Relaxed structures from a DFT study of an adlayer of CH2CHCH2 on Ru(0001)

They can include metastable forms and reference structures, such as a clean host or a free molecule. Learned potentials proposed many of the starting structures, and made any amorphous part.

A slab (C3H5Ru64), relaxed in rev-vdW-DF2 with the first 32 atoms held:
72
Lattice="10.8425 0 0 -5.4212 9.3898 0 0 0 25" pbc="T T F"
Ru 0 1.565 6
Ru 2.711 1.565 6
Ru 5.421 1.565 6
Ru 8.132 1.565 6
Ru -1.355 3.912 6
Ru 1.355 3.912 6
Ru 4.066 3.912 6
Ru 6.777 3.912 6
Ru -2.711 6.26 6
Ru 0 6.26 6
Ru 2.711 6.26 6
Ru 5.421 6.26 6
Ru -4.066 8.607 6
Ru -1.355 8.607 6
Ru 1.355 8.607 6
Ru 4.066 8.607 6
Ru 1.355 0.783 8.138
Ru 4.066 0.783 8.138
Ru 6.777 0.783 8.138
Ru 9.487 0.783 8.138
Ru 0 3.13 8.138
Ru 2.711 3.13 8.138
Ru 5.421 3.13 8.138
Ru 8.132 3.13 8.138
Ru -1.355 5.477 8.138
Ru 1.355 5.477 8.138
Ru 4.066 5.477 8.138
Ru 6.777 5.477 8.138
Ru -2.711 7.825 8.138
Ru 0 7.825 8.138
Ru 2.711 7.825 8.138
Ru 5.421 7.825 8.138
Ru 0 1.565 10.278
Ru 2.717 1.56 10.26
Ru 5.426 1.561 10.271
Ru 8.141 1.557 10.275
Ru -1.344 3.908 10.275
Ru 1.366 3.909 10.274
Ru 4.074 3.907 10.262
Ru 6.782 3.909 10.28
Ru -2.704 6.258 10.271
Ru 0.007 6.254 10.266
Ru 2.719 6.255 10.27
Ru 5.43 6.256 10.262
Ru -4.058 8.605 10.26
Ru -1.352 8.605 10.254
Ru 1.364 8.604 10.266
Ru 4.074 8.6 10.274
Ru 1.328 0.799 12.344
Ru 6.799 0.78 12.326
Ru 9.487 0.774 12.334
Ru 0.007 3.134 12.334
Ru 5.437 3.145 12.328
Ru 8.135 3.128 12.332
Ru 2.706 3.162 12.323
Ru -1.342 5.46 12.326
Ru 1.36 5.479 12.335
Ru 4.071 5.475 12.331
Ru 6.772 5.457 12.328
Ru 0.036 7.804 12.316
Ru 2.711 7.82 12.335
Ru 5.391 7.813 12.323
Ru 4.087 0.79 12.375
Ru -2.706 7.803 12.375
H 1.756 0.554 14.412
C -2.691 9.381 14.359
C 3.918 0.782 14.535
C -2.784 7.956 14.534
H 3.77 1.81 14.882
H -3.749 7.572 14.882
H 4.776 0.279 14.996
H -1.92 7.464 14.996

A slab (C3H5Ru64), relaxed in rev-vdW-DF2 with the first 32 atoms held:
72
Lattice="10.8425 0 0 -5.4212 9.3898 0 0 0 25" pbc="T T F"
Ru 0 1.565 6
Ru 2.711 1.565 6
Ru 5.421 1.565 6
Ru 8.132 1.565 6
Ru -1.355 3.912 6
Ru 1.355 3.912 6
Ru 4.066 3.912 6
Ru 6.777 3.912 6
Ru -2.711 6.26 6
Ru 0 6.26 6
Ru 2.711 6.26 6
Ru 5.421 6.26 6
Ru -4.066 8.607 6
Ru -1.355 8.607 6
Ru 1.355 8.607 6
Ru 4.066 8.607 6
Ru 1.355 0.783 8.138
Ru 4.066 0.783 8.138
Ru 6.777 0.783 8.138
Ru 9.487 0.783 8.138
Ru 0 3.13 8.138
Ru 2.711 3.13 8.138
Ru 5.421 3.13 8.138
Ru 8.132 3.13 8.138
Ru -1.355 5.477 8.138
Ru 1.355 5.477 8.138
Ru 4.066 5.477 8.138
Ru 6.777 5.477 8.138
Ru -2.711 7.825 8.138
Ru 0 7.825 8.138
Ru 2.711 7.825 8.138
Ru 5.421 7.825 8.138
Ru -1.337 8.609 10.248
Ru 0.008 1.564 10.278
Ru 2.72 1.558 10.271
Ru 5.433 1.563 10.269
Ru 8.138 1.561 10.278
Ru -1.345 3.908 10.281
Ru 1.361 3.907 10.268
Ru 4.074 3.906 10.265
Ru 6.78 3.909 10.272
Ru -2.703 6.25 10.268
Ru 0.008 6.259 10.27
Ru 2.717 6.257 10.265
Ru 5.435 6.259 10.263
Ru -4.064 8.609 10.266
Ru 1.366 8.608 10.271
Ru 4.072 8.599 10.275
Ru 6.8 0.792 12.328
Ru 9.48 0.774 12.332
Ru 0.006 3.128 12.331
Ru 5.422 3.129 12.33
Ru 8.127 3.122 12.333
Ru 2.711 3.163 12.326
Ru 6.751 5.45 12.325
Ru 1.386 5.456 12.324
Ru 4.07 5.478 12.326
Ru 2.712 7.824 12.329
Ru 5.391 7.806 12.324
Ru 1.362 0.804 12.362
Ru 4.061 0.823 12.361
Ru -1.334 5.46 12.358
Ru -2.727 7.809 12.373
Ru 0.034 7.795 12.357
C -1.346 7.172 14.16
C -2.598 9.349 14.16
H -0.365 7.726 14.347
H 3.794 0.528 14.353
C -2.537 7.935 14.485
H 1.984 0.516 14.624
H -1.287 6.166 14.62
H -3.332 7.478 15.079

A slab (C3H5Ru64), relaxed in rev-vdW-DF2 with the first 32 atoms held:
72
Lattice="10.8425 0 0 -5.4212 9.3898 0 0 0 25" pbc="T T F"
Ru 0 1.565 6
Ru 2.711 1.565 6
Ru 5.421 1.565 6
Ru 8.132 1.565 6
Ru -1.355 3.912 6
Ru 1.355 3.912 6
Ru 4.066 3.912 6
Ru 6.777 3.912 6
Ru -2.711 6.26 6
Ru 0 6.26 6
Ru 2.711 6.26 6
Ru 5.421 6.26 6
Ru -4.066 8.607 6
Ru -1.355 8.607 6
Ru 1.355 8.607 6
Ru 4.066 8.607 6
Ru 1.355 0.783 8.138
Ru 4.066 0.783 8.138
Ru 6.777 0.783 8.138
Ru 9.487 0.783 8.138
Ru 0 3.13 8.138
Ru 2.711 3.13 8.138
Ru 5.421 3.13 8.138
Ru 8.132 3.13 8.138
Ru -1.355 5.477 8.138
Ru 1.355 5.477 8.138
Ru 4.066 5.477 8.138
Ru 6.777 5.477 8.138
Ru -2.711 7.825 8.138
Ru 0 7.825 8.138
Ru 2.711 7.825 8.138
Ru 5.421 7.825 8.138
Ru 6.778 3.906 10.247
Ru 0.008 1.561 10.265
Ru 2.716 1.561 10.268
Ru 5.426 1.56 10.272
Ru 8.141 1.568 10.268
Ru -1.35 3.908 10.261
Ru 1.363 3.906 10.277
Ru 4.07 3.906 10.272
Ru -2.707 6.258 10.261
Ru 0.01 6.258 10.271
Ru 2.717 6.254 10.271
Ru 5.436 6.258 10.268
Ru -4.058 8.606 10.264
Ru -1.351 8.605 10.276
Ru 1.362 8.605 10.269
Ru 4.074 8.604 10.278
Ru 6.774 0.744 12.322
Ru 1.354 0.781 12.338
Ru 4.068 0.779 12.334
Ru 9.502 0.763 12.326
Ru 0.021 3.13 12.327
Ru 2.712 3.13 12.335
Ru 5.395 3.109 12.345
Ru -1.317 5.498 12.315
Ru 1.357 5.47 12.334
Ru 4.038 5.489 12.321
Ru -2.696 7.838 12.328
Ru -0.001 7.824 12.333
Ru 2.717 7.823 12.328
Ru 5.414 7.844 12.327
Ru 8.14 3.116 12.375
Ru 6.773 5.485 12.374
C 6.856 3.951 14.392
C 8.049 3.163 14.543
H 5.886 3.396 14.46
C 6.78 5.378 14.541
H 7.915 2.139 14.903
H 5.83 5.782 14.905
H -1.926 3.675 14.973
H -3.18 5.867 14.97

A slab (C3H5Ru64), relaxed in rev-vdW-DF2 with the first 32 atoms held:
72
Lattice="10.8425 0 0 -5.4212 9.3898 0 0 0 25" pbc="T T F"
Ru 0 1.565 6
Ru 2.711 1.565 6
Ru 5.421 1.565 6
Ru 8.132 1.565 6
Ru -1.355 3.912 6
Ru 1.355 3.912 6
Ru 4.066 3.912 6
Ru 6.777 3.912 6
Ru -2.711 6.26 6
Ru 0 6.26 6
Ru 2.711 6.26 6
Ru 5.421 6.26 6
Ru -4.066 8.607 6
Ru -1.355 8.607 6
Ru 1.355 8.607 6
Ru 4.066 8.607 6
Ru 1.355 0.783 8.138
Ru 4.066 0.783 8.138
Ru 6.777 0.783 8.138
Ru 9.487 0.783 8.138
Ru 0 3.13 8.138
Ru 2.711 3.13 8.138
Ru 5.421 3.13 8.138
Ru 8.132 3.13 8.138
Ru -1.355 5.477 8.138
Ru 1.355 5.477 8.138
Ru 4.066 5.477 8.138
Ru 6.777 5.477 8.138
Ru -2.711 7.825 8.138
Ru 0 7.825 8.138
Ru 2.711 7.825 8.138
Ru 5.421 7.825 8.138
Ru 0.014 6.253 10.243
Ru -1.348 8.613 10.241
Ru 0.011 1.563 10.271
Ru 2.721 1.564 10.277
Ru 5.425 1.561 10.268
Ru 8.137 1.564 10.277
Ru -1.35 3.904 10.27
Ru 1.366 3.911 10.277
Ru 4.077 3.909 10.263
Ru 6.786 3.91 10.267
Ru -2.707 6.255 10.277
Ru 2.715 6.253 10.271
Ru 5.431 6.257 10.267
Ru -4.066 8.605 10.27
Ru 1.358 8.602 10.266
Ru 4.075 8.6 10.276
Ru 1.334 0.798 12.324
Ru 6.81 0.797 12.324
Ru 9.489 0.779 12.327
Ru 0.007 3.097 12.325
Ru 2.72 3.132 12.324
Ru 5.424 3.133 12.328
Ru 8.131 3.131 12.329
Ru 4.075 5.476 12.327
Ru 6.768 5.468 12.326
Ru 2.744 7.842 12.321
Ru 5.425 7.817 12.328
Ru 4.069 0.809 12.358
Ru -1.361 5.438 12.358
Ru 1.38 5.459 12.357
Ru -2.74 7.833 12.356
Ru 0.012 7.829 12.411
C -0.108 6.315 14.145
C -1.363 8.479 14.146
H -1.075 5.73 14.328
H -2.353 7.934 14.329
C -0.179 7.719 14.511
H 3.993 0.106 14.586
H 0.739 5.751 14.588
H 0.603 8.172 15.125

A slab (C3H5Ru64), relaxed in rev-vdW-DF2 with the first 32 atoms held:
72
Lattice="10.8425 0 0 -5.4212 9.3898 0 0 0 25" pbc="T T F"
Ru 0 1.565 6
Ru 2.711 1.565 6
Ru 5.421 1.565 6
Ru 8.132 1.565 6
Ru -1.355 3.912 6
Ru 1.355 3.912 6
Ru 4.066 3.912 6
Ru 6.777 3.912 6
Ru -2.711 6.26 6
Ru 0 6.26 6
Ru 2.711 6.26 6
Ru 5.421 6.26 6
Ru -4.066 8.607 6
Ru -1.355 8.607 6
Ru 1.355 8.607 6
Ru 4.066 8.607 6
Ru 1.355 0.783 8.138
Ru 4.066 0.783 8.138
Ru 6.777 0.783 8.138
Ru 9.487 0.783 8.138
Ru 0 3.13 8.138
Ru 2.711 3.13 8.138
Ru 5.421 3.13 8.138
Ru 8.132 3.13 8.138
Ru -1.355 5.477 8.138
Ru 1.355 5.477 8.138
Ru 4.066 5.477 8.138
Ru 6.777 5.477 8.138
Ru -2.711 7.825 8.138
Ru 0 7.825 8.138
Ru 2.711 7.825 8.138
Ru 5.421 7.825 8.138
Ru 0.004 1.559 10.28
Ru 2.722 1.561 10.274
Ru 5.429 1.559 10.265
Ru 8.142 1.56 10.268
Ru -1.348 3.912 10.27
Ru 1.36 3.903 10.267
Ru 4.067 3.912 10.263
Ru 6.786 3.909 10.265
Ru -2.707 6.259 10.268
Ru -0.006 6.263 10.25
Ru 2.722 6.261 10.266
Ru 5.43 6.252 10.274
Ru -4.057 8.602 10.278
Ru -1.353 8.605 10.267
Ru 1.36 8.602 10.27
Ru 4.073 8.607 10.279
Ru 1.37 0.775 12.332
Ru 4.07 0.781 12.329
Ru 6.782 0.819 12.327
Ru 9.488 0.782 12.331
Ru 2.741 3.107 12.323
Ru 5.424 3.129 12.326
Ru 8.105 3.109 12.327
Ru 4.101 5.463 12.323
Ru 6.78 5.476 12.329
Ru -2.725 7.833 12.328
Ru 5.435 7.816 12.331
Ru -0.012 3.112 12.358
Ru -1.384 5.444 12.362
Ru 1.378 5.463 12.37
Ru 2.719 7.844 12.36
Ru 0.016 7.87 12.362
C -0.013 4.833 14.158
C 1.238 7.011 14.158
H -0.993 5.387 14.348
H 0.265 7.58 14.35
C 1.178 5.597 14.483
H -0.07 3.828 14.621
H 2.076 7.568 14.62
H 1.971 5.143 15.081

A slab (C6H10Ru64), relaxed in rev-vdW-DF2 with the first 32 atoms held:
80
Lattice="10.8425 0 0 -5.4212 9.3898 0 0 0 25" pbc="T T F"
Ru 0 1.565 6
Ru 2.711 1.565 6
Ru 5.421 1.565 6
Ru 8.132 1.565 6
Ru -1.355 3.912 6
Ru 1.355 3.912 6
Ru 4.066 3.912 6
Ru 6.777 3.912 6
Ru -2.711 6.26 6
Ru 0 6.26 6
Ru 2.711 6.26 6
Ru 5.421 6.26 6
Ru -4.066 8.607 6
Ru -1.355 8.607 6
Ru 1.355 8.607 6
Ru 4.066 8.607 6
Ru 1.355 0.783 8.138
Ru 4.066 0.783 8.138
Ru 6.777 0.783 8.138
Ru 9.487 0.783 8.138
Ru 0 3.13 8.138
Ru 2.711 3.13 8.138
Ru 5.421 3.13 8.138
Ru 8.132 3.13 8.138
Ru -1.355 5.477 8.138
Ru 1.355 5.477 8.138
Ru 4.066 5.477 8.138
Ru 6.777 5.477 8.138
Ru -2.711 7.825 8.138
Ru 0 7.825 8.138
Ru 2.711 7.825 8.138
Ru 5.421 7.825 8.138
Ru -0.001 1.568 10.285
Ru 2.718 1.556 10.257
Ru 5.426 1.561 10.272
Ru 8.144 1.557 10.267
Ru -1.346 3.91 10.264
Ru 1.361 3.912 10.262
Ru 4.075 3.908 10.257
Ru 6.784 3.906 10.285
Ru -2.712 6.263 10.285
Ru 0.008 6.251 10.257
Ru 2.715 6.256 10.272
Ru 5.433 6.252 10.267
Ru -4.056 8.605 10.264
Ru -1.349 8.607 10.262
Ru 1.364 8.603 10.257
Ru 4.073 8.601 10.285
Ru 1.336 0.776 12.334
Ru 6.798 0.775 12.323
Ru 9.478 0.755 12.332
Ru 2.74 3.146 12.305
Ru 5.433 3.143 12.33
Ru 8.103 3.117 12.321
Ru -1.375 5.471 12.334
Ru 4.088 5.471 12.323
Ru 6.768 5.45 12.332
Ru 0.03 7.841 12.305
Ru 2.723 7.837 12.33
Ru 5.392 7.812 12.321
Ru 4.088 0.796 12.382
Ru 0.011 3.112 12.379
Ru 1.377 5.491 12.382
Ru -2.7 7.807 12.38
H 1.717 0.522 14.399
C 0.001 4.689 14.354
H -0.992 5.217 14.4
C -2.711 9.384 14.353
C 3.876 0.818 14.539
C -0.05 3.263 14.541
C 1.167 5.512 14.539
C -2.761 7.958 14.541
H 3.701 1.846 14.873
H -1.002 2.849 14.889
H 0.992 6.54 14.874
H -3.712 7.544 14.889
H 4.738 0.343 15.021
H 0.827 2.813 15.022
H 2.029 5.036 15.021
H -1.883 7.509 15.022

A slab (C6H10Ru64), relaxed in rev-vdW-DF2 with the first 32 atoms held:
80
Lattice="10.8425 0 0 -5.4212 9.3898 0 0 0 25" pbc="T T F"
Ru 0 1.565 6
Ru 2.711 1.565 6
Ru 5.421 1.565 6
Ru 8.132 1.565 6
Ru -1.355 3.912 6
Ru 1.355 3.912 6
Ru 4.066 3.912 6
Ru 6.777 3.912 6
Ru -2.711 6.26 6
Ru 0 6.26 6
Ru 2.711 6.26 6
Ru 5.421 6.26 6
Ru -4.066 8.607 6
Ru -1.355 8.607 6
Ru 1.355 8.607 6
Ru 4.066 8.607 6
Ru 1.355 0.783 8.138
Ru 4.066 0.783 8.138
Ru 6.777 0.783 8.138
Ru 9.487 0.783 8.138
Ru 0 3.13 8.138
Ru 2.711 3.13 8.138
Ru 5.421 3.13 8.138
Ru 8.132 3.13 8.138
Ru -1.355 5.477 8.138
Ru 1.355 5.477 8.138
Ru 4.066 5.477 8.138
Ru 6.777 5.477 8.138
Ru -2.711 7.825 8.138
Ru 0 7.825 8.138
Ru 2.711 7.825 8.138
Ru 5.421 7.825 8.138
Ru 4.069 8.59 10.249
Ru 0.01 1.566 10.253
Ru 2.716 1.561 10.277
Ru 5.43 1.561 10.282
Ru 8.129 1.564 10.256
Ru -1.353 3.899 10.274
Ru 1.37 3.912 10.264
Ru 4.073 3.906 10.265
Ru 6.79 3.913 10.255
Ru 0.006 6.25 10.27
Ru -2.701 6.258 10.277
Ru 2.717 6.252 10.273
Ru 5.434 6.25 10.276
Ru -4.06 8.609 10.272
Ru -1.354 8.608 10.269
Ru 1.37 8.605 10.272
Ru 6.767 0.749 12.321
Ru 4.064 0.761 12.327
Ru 2.696 3.112 12.316
Ru -1.352 5.517 12.322
Ru 1.347 5.488 12.319
Ru 6.822 5.497 12.34
Ru -2.699 7.822 12.327
Ru 0.009 7.828 12.325
Ru 2.676 7.814 12.318
Ru 5.443 7.814 12.313
Ru 9.496 0.729 12.373
Ru 1.367 0.783 12.359
Ru 5.431 3.106 12.371
Ru 8.213 3.122 12.377
Ru -0.009 3.19 12.358
Ru 4.051 5.476 12.376
C -1.338 2.7 14.226
C -0.199 0.427 14.254
H 0.801 0.941 14.376
H -0.302 3.158 14.368
C 5.369 4.635 14.382
H 6.342 5.184 14.45
C 9.484 1.258 14.479
C 5.433 3.208 14.537
C 4.182 5.435 14.535
H 5.227 8.831 14.74
H 8.831 3.319 14.84
H 6.377 2.796 14.907
H 4.331 6.456 14.904
H 8.643 0.84 15.04
H 4.547 2.723 14.964
H 3.312 4.937 14.979

A slab (C6H10Ru64), relaxed in rev-vdW-DF2 with the first 32 atoms held:
80
Lattice="10.8425 0 0 -5.4212 9.3898 0 0 0 25" pbc="T T F"
Ru 0 1.565 6
Ru 2.711 1.565 6
Ru 5.421 1.565 6
Ru 8.132 1.565 6
Ru -1.355 3.912 6
Ru 1.355 3.912 6
Ru 4.066 3.912 6
Ru 6.777 3.912 6
Ru -2.711 6.26 6
Ru 0 6.26 6
Ru 2.711 6.26 6
Ru 5.421 6.26 6
Ru -4.066 8.607 6
Ru -1.355 8.607 6
Ru 1.355 8.607 6
Ru 4.066 8.607 6
Ru 1.355 0.783 8.138
Ru 4.066 0.783 8.138
Ru 6.777 0.783 8.138
Ru 9.487 0.783 8.138
Ru 0 3.13 8.138
Ru 2.711 3.13 8.138
Ru 5.421 3.13 8.138
Ru 8.132 3.13 8.138
Ru -1.355 5.477 8.138
Ru 1.355 5.477 8.138
Ru 4.066 5.477 8.138
Ru 6.777 5.477 8.138
Ru -2.711 7.825 8.138
Ru 0 7.825 8.138
Ru 2.711 7.825 8.138
Ru 5.421 7.825 8.138
Ru 0.001 1.563 10.255
Ru 2.72 1.56 10.263
Ru 5.429 1.562 10.278
Ru 8.137 1.562 10.254
Ru -1.351 3.906 10.264
Ru 1.357 3.908 10.268
Ru 4.077 3.906 10.265
Ru 6.776 3.916 10.271
Ru 0.005 6.248 10.266
Ru -2.696 6.259 10.284
Ru 2.72 6.256 10.282
Ru 5.435 6.255 10.266
Ru -4.064 8.602 10.27
Ru -1.353 8.604 10.273
Ru 1.366 8.605 10.273
Ru 4.07 8.604 10.264
Ru 1.389 0.765 12.316
Ru 4.056 0.759 12.328
Ru 6.757 0.753 12.318
Ru 2.695 3.099 12.309
Ru 8.134 3.141 12.329
Ru -1.356 5.505 12.324
Ru 1.347 5.496 12.32
Ru 6.817 5.504 12.339
Ru -2.711 7.831 12.337
Ru 0.009 7.821 12.329
Ru 2.687 7.822 12.322
Ru 5.449 7.841 12.315
Ru 9.486 0.756 12.383
Ru 0.022 3.136 12.385
Ru 5.414 3.105 12.378
Ru 4.055 5.484 12.375
C -1.333 2.354 14.352
H 8.547 2.934 14.393
C 5.302 4.676 14.409
C 9.399 0.93 14.54
C -0.141 3.136 14.547
C 5.352 3.244 14.541
H 6.277 5.214 14.487
C 4.123 5.482 14.544
H 8.429 0.56 14.888
H 4.453 2.765 14.947
H 6.279 2.824 14.945
H -0.285 4.166 14.889
H 4.271 6.509 14.894
H 10.255 0.44 15.019
H 0.703 2.623 15.021
H 3.24 4.993 14.973

A slab (C6H10Ru64), relaxed in rev-vdW-DF2 with the first 32 atoms held:
80
Lattice="10.8425 0 0 -5.4212 9.3898 0 0 0 25" pbc="T T F"
Ru 0 1.565 6
Ru 2.711 1.565 6
Ru 5.421 1.565 6
Ru 8.132 1.565 6
Ru -1.355 3.912 6
Ru 1.355 3.912 6
Ru 4.066 3.912 6
Ru 6.777 3.912 6
Ru -2.711 6.26 6
Ru 0 6.26 6
Ru 2.711 6.26 6
Ru 5.421 6.26 6
Ru -4.066 8.607 6
Ru -1.355 8.607 6
Ru 1.355 8.607 6
Ru 4.066 8.607 6
Ru 1.355 0.783 8.138
Ru 4.066 0.783 8.138
Ru 6.777 0.783 8.138
Ru 9.487 0.783 8.138
Ru 0 3.13 8.138
Ru 2.711 3.13 8.138
Ru 5.421 3.13 8.138
Ru 8.132 3.13 8.138
Ru -1.355 5.477 8.138
Ru 1.355 5.477 8.138
Ru 4.066 5.477 8.138
Ru 6.777 5.477 8.138
Ru -2.711 7.825 8.138
Ru 0 7.825 8.138
Ru 2.711 7.825 8.138
Ru 5.421 7.825 8.138
Ru 0.008 1.557 10.268
Ru 2.713 1.565 10.259
Ru 5.438 1.566 10.258
Ru 8.144 1.558 10.276
Ru -1.347 3.914 10.267
Ru 1.361 3.909 10.262
Ru 4.077 3.904 10.258
Ru 6.785 3.909 10.275
Ru -2.705 6.247 10.282
Ru 0.003 6.255 10.272
Ru 2.712 6.254 10.269
Ru 5.432 6.251 10.271
Ru -4.05 8.609 10.273
Ru -1.349 8.595 10.257
Ru 1.361 8.598 10.26
Ru 4.072 8.607 10.278
Ru 6.821 0.794 12.324
Ru 9.484 0.751 12.328
Ru 2.754 3.136 12.308
Ru 8.107 3.127 12.323
Ru 5.433 3.156 12.325
Ru -1.381 5.466 12.342
Ru 4.083 5.468 12.32
Ru 6.773 5.455 12.331
Ru 0.004 7.845 12.34
Ru 2.734 7.833 12.323
Ru 5.383 7.802 12.319
Ru 1.392 0.72 12.38
Ru 4.113 0.797 12.374
Ru 0.012 3.1 12.371
Ru 1.381 5.479 12.379
Ru -2.768 7.809 12.353
C -3.017 9.211 14.231
C -0.479 9.344 14.259
C 0.065 4.628 14.385
H -2.911 8.087 14.38
H -0.443 8.22 14.37
C 3.647 0.55 14.484
C -0.023 3.201 14.536
H -0.903 5.187 14.455
C 1.265 5.406 14.54
H 5.804 0.438 14.736
H 1.526 0.118 14.829
H -0.981 2.805 14.888
H 1.145 6.426 14.919
H 3.598 1.49 15.041
H 0.849 2.709 14.983
H 2.129 4.884 14.968

A slab (C9H15Ru64), relaxed in rev-vdW-DF2 with the first 32 atoms held:
88
Lattice="10.8425 0 0 -5.4212 9.3898 0 0 0 25" pbc="T T F"
Ru 0 1.565 6
Ru 2.711 1.565 6
Ru 5.421 1.565 6
Ru 8.132 1.565 6
Ru -1.355 3.912 6
Ru 1.355 3.912 6
Ru 4.066 3.912 6
Ru 6.777 3.912 6
Ru -2.711 6.26 6
Ru 0 6.26 6
Ru 2.711 6.26 6
Ru 5.421 6.26 6
Ru -4.066 8.607 6
Ru -1.355 8.607 6
Ru 1.355 8.607 6
Ru 4.066 8.607 6
Ru 1.355 0.783 8.138
Ru 4.066 0.783 8.138
Ru 6.777 0.783 8.138
Ru 9.487 0.783 8.138
Ru 0 3.13 8.138
Ru 2.711 3.13 8.138
Ru 5.421 3.13 8.138
Ru 8.132 3.13 8.138
Ru -1.355 5.477 8.138
Ru 1.355 5.477 8.138
Ru 4.066 5.477 8.138
Ru 6.777 5.477 8.138
Ru -2.711 7.825 8.138
Ru 0 7.825 8.138
Ru 2.711 7.825 8.138
Ru 5.421 7.825 8.138
Ru 0.002 1.567 10.264
Ru 2.719 1.563 10.261
Ru 5.43 1.564 10.276
Ru 8.133 1.569 10.257
Ru -1.353 3.901 10.276
Ru 1.357 3.911 10.275
Ru 4.075 3.909 10.265
Ru 6.776 3.917 10.276
Ru 0.001 6.247 10.255
Ru -2.696 6.259 10.278
Ru 2.718 6.258 10.274
Ru 5.436 6.258 10.257
Ru -4.059 8.599 10.274
Ru -1.351 8.6 10.266
Ru 1.361 8.602 10.274
Ru 4.069 8.604 10.276
Ru 1.386 0.782 12.306
Ru 4.053 0.805 12.31
Ru 6.77 0.779 12.309
Ru 2.697 3.104 12.309
Ru 8.125 3.136 12.326
Ru -1.356 5.463 12.326
Ru 1.368 5.471 12.308
Ru 6.791 5.479 12.328
Ru 2.712 7.82 12.315
Ru 5.426 7.837 12.308
Ru 9.488 0.758 12.381
Ru 0.029 3.13 12.391
Ru 5.414 3.104 12.387
Ru 4.053 5.491 12.381
Ru -2.721 7.846 12.391
Ru 0.024 7.828 12.379
C -1.288 2.28 14.398
C 5.332 4.684 14.391
C -1.335 7.146 14.402
C 9.437 0.855 14.547
H 8.605 2.864 14.465
H 6.312 5.217 14.453
C 4.155 5.495 14.548
H -1.369 6.032 14.468
C -0.04 7.754 14.547
C -0.076 3.04 14.556
C 5.388 3.254 14.551
C -2.596 7.821 14.558
H 8.468 0.482 14.899
H 6.324 2.846 14.947
H 4.313 6.522 14.899
H 0.768 7.103 14.899
H 10.294 0.343 15.001
H 0.778 2.5 14.984
H 4.496 2.784 14.984
H -0.185 4.056 14.95
H 3.285 5.006 15.003
H -3.423 7.224 14.956
H -2.552 8.832 14.98
H -0.024 8.755 14.995

A slab (C9H15Ru64), relaxed in rev-vdW-DF2 with the first 32 atoms held:
88
Lattice="10.8425 0 0 -5.4212 9.3898 0 0 0 25" pbc="T T F"
Ru 0 1.565 6
Ru 2.711 1.565 6
Ru 5.421 1.565 6
Ru 8.132 1.565 6
Ru -1.355 3.912 6
Ru 1.355 3.912 6
Ru 4.066 3.912 6
Ru 6.777 3.912 6
Ru -2.711 6.26 6
Ru 0 6.26 6
Ru 2.711 6.26 6
Ru 5.421 6.26 6
Ru -4.066 8.607 6
Ru -1.355 8.607 6
Ru 1.355 8.607 6
Ru 4.066 8.607 6
Ru 1.355 0.783 8.138
Ru 4.066 0.783 8.138
Ru 6.777 0.783 8.138
Ru 9.487 0.783 8.138
Ru 0 3.13 8.138
Ru 2.711 3.13 8.138
Ru 5.421 3.13 8.138
Ru 8.132 3.13 8.138
Ru -1.355 5.477 8.138
Ru 1.355 5.477 8.138
Ru 4.066 5.477 8.138
Ru 6.777 5.477 8.138
Ru -2.711 7.825 8.138
Ru 0 7.825 8.138
Ru 2.711 7.825 8.138
Ru 5.421 7.825 8.138
Ru 0.024 6.269 10.241
Ru 0.008 1.565 10.278
Ru 2.721 1.555 10.264
Ru 5.424 1.562 10.268
Ru 8.132 1.56 10.26
Ru -1.348 3.901 10.269
Ru 1.366 3.909 10.279
Ru 4.076 3.909 10.262
Ru 6.784 3.913 10.27
Ru -2.71 6.265 10.271
Ru 2.719 6.264 10.279
Ru 5.428 6.252 10.269
Ru -4.057 8.608 10.281
Ru -1.349 8.595 10.286
Ru 1.365 8.612 10.269
Ru 4.069 8.608 10.262
Ru 1.357 0.758 12.315
Ru 4.068 0.769 12.332
Ru 6.772 0.779 12.322
Ru 0.014 3.138 12.338
Ru 8.114 3.134 12.306
Ru 1.369 5.457 12.333
Ru 4.082 5.503 12.312
Ru 6.751 5.489 12.318
Ru 5.449 7.8 12.317
Ru -0.022 7.853 12.34
Ru 9.506 0.807 12.387
Ru 2.714 3.125 12.369
Ru 5.449 3.145 12.382
Ru -1.372 5.463 12.368
Ru -2.717 7.843 12.366
Ru 2.738 7.809 12.385
C 0.009 4.803 14.175
C -1.262 6.969 14.178
C 8.231 0.014 14.382
H 7.226 0.498 14.448
H 4.146 1.274 14.436
C 4.118 2.393 14.375
H 0.975 5.366 14.363
H -0.305 7.544 14.371
C 9.365 0.883 14.547
C 2.821 2.999 14.524
C -1.199 5.551 14.482
C 2.82 7.971 14.543
C 5.373 3.069 14.553
H 0.08 3.8 14.636
H -2.112 7.516 14.63
H 9.143 1.904 14.879
H 2.026 2.333 14.881
H 6.207 2.468 14.93
H 10.252 0.447 15.02
H 2.809 3.991 14.992
H 5.326 4.073 14.99
H 1.912 7.532 14.97
H 3.741 7.545 14.959
H -1.998 5.087 15.066
